Relaxed structures: Fm-3m Ir(111) on R-3m GeSb2Te4(0001)

7 cells of Ir(111) on 3 of GeSb2Te4(0001), with [12-3] along [10-10]; the film is strained by +2.9% and +2.9% in the plane and −1.2% along its normal. The learned potential PET-MAD placed the film on the substrate, for up to three pairs of terminations. DFT then relaxed up to 6 Å on each side of the interface, with the rest of the substrate held and the rest of the film rigid, and the same atoms of each slab alone.

The strained slab of Fm-3m Ir(111) alone (Ir42), relaxed in r2SCAN+rVV10:
42
Lattice="0 7.3783 0 -6.3898 -3.6891 0 0 0 24" pbc="T T F"
Ir -5.482 -1.41 6.616
Ir -0.918 0.171 6.616
Ir -3.656 0.698 6.616
Ir -1.831 2.806 6.616
Ir -4.569 3.333 6.616
Ir -0.005 4.914 6.616
Ir -2.744 5.441 6.616
Ir -4.263 -2.461 8.739
Ir -2.438 -0.353 8.739
Ir -5.176 0.174 8.739
Ir -0.612 1.755 8.739
Ir -3.351 2.282 8.739
Ir -6.089 2.809 8.739
Ir -1.525 4.39 8.739
Ir -5.782 -2.99 10.91
Ir -3.956 -0.882 10.91
Ir -2.13 1.226 10.91
Ir -4.869 1.753 10.91
Ir -0.305 3.334 10.91
Ir -3.043 3.861 10.91
Ir -1.218 5.969 10.91
Ir -5.482 -1.407 13.105
Ir -0.918 0.174 13.105
Ir -3.657 0.701 13.105
Ir -1.831 2.809 13.105
Ir -4.57 3.336 13.105
Ir -0.006 4.917 13.105
Ir -2.744 5.444 13.105
Ir -2.438 -0.355 15.283
Ir -5.176 0.172 15.283
Ir -0.612 1.753 15.283
Ir -3.351 2.28 15.283
Ir -6.089 2.807 15.283
Ir -1.525 4.389 15.283
Ir -4.264 4.916 15.283
Ir -5.783 -2.99 17.401
Ir -3.957 -0.882 17.401
Ir -2.132 1.226 17.401
Ir -4.87 1.753 17.401
Ir -0.306 3.334 17.401
Ir -3.044 3.861 17.401
Ir -1.219 5.969 17.401
